Relaxed point defects in CrO3 (Ama2)

Each is one defect in a periodic cell, named by the atoms that it adds and removes. Nearby atoms may have rearranged, and its site needn't be the most stable one. Unless it was free, the lattice is the bulk crystal's, which may come from another functional.

O in place of one Cr atom (Cr15O49, charge -1, atomic moments summing to 0.9 μB), loosely relaxed in r2SCAN+rVV10:
64
Lattice="-5.6839 -8.2528 0 5.6839 -8.2528 0 -5.6839 0 9.3651" pbc="T T T"
O 1.456 -14.226 0.059
Cr 1.406 -7.342 0.066
Cr -1.378 -9.193 0.168
Cr 4.298 -9.093 0.227
O 2.762 -8.264 0.561
O -0.009 -8.158 0.609
O -1.366 -13.492 0.712
O 1.496 -11.658 0.688
O -1.149 -10.672 0.743
O 1.461 -5.907 0.736
O -1.43 -5.192 0.734
O 1.439 -3.084 0.692
O -1.48 -2.372 0.678
O -2.717 -8.586 0.835
O -5.9 -8.354 1.03
Cr -4.24 -11.511 2.246
Cr -1.413 -13.28 2.264
Cr 1.459 -11.651 2.25
Cr -1.373 -5.035 2.29
O 0.054 -12.517 2.815
O -2.786 -12.325 2.76
O 1.414 -10.164 2.752
O 0.052 -4.167 2.785
O -4.285 -10.087 2.911
O -1.342 -6.474 2.929
O -2.798 -4.197 2.858
O -1.513 -14.691 2.953
O -4.227 -7.174 3.115
O 1.444 -7.33 3.189
O -1.57 -1.051 3.238
O -1.407 -9.407 3.314
Cr 1.418 -7.382 4.749
Cr -4.277 -7.325 4.67
Cr -7.138 -9.084 4.782
Cr -1.443 -9.082 4.845
O -5.705 -8.182 5.18
O -2.864 -8.165 5.25
O -4.249 -14.164 5.31
O -8.553 -8.231 5.344
O -0.02 -8.187 5.3
O -4.298 -5.885 5.303
O -1.401 -5.016 5.32
O -1.454 -13.259 5.376
O -4.263 -11.285 5.445
O -4.33 -3.087 5.366
O -7.071 -10.496 5.471
O -1.474 -10.44 5.642
Cr -7.133 -4.927 6.943
Cr -1.432 -4.915 6.886
Cr -4.295 -3.249 6.929
Cr -4.28 -11.46 7.004
O -2.857 -4.091 7.435
O -5.701 -12.341 7.483
O -2.856 -12.324 7.508
O -7.168 -6.39 7.509
O -1.469 -6.37 7.464
O -5.701 -4.117 7.502
O -4.266 -1.821 7.559
O -4.292 -10.036 7.67
O -4.661 -15.615 7.794
O -7.26 -9.241 7.943
O -4.302 -7.17 7.865
O -1.036 -8.998 8.021
O -10.005 -7.185 9.017
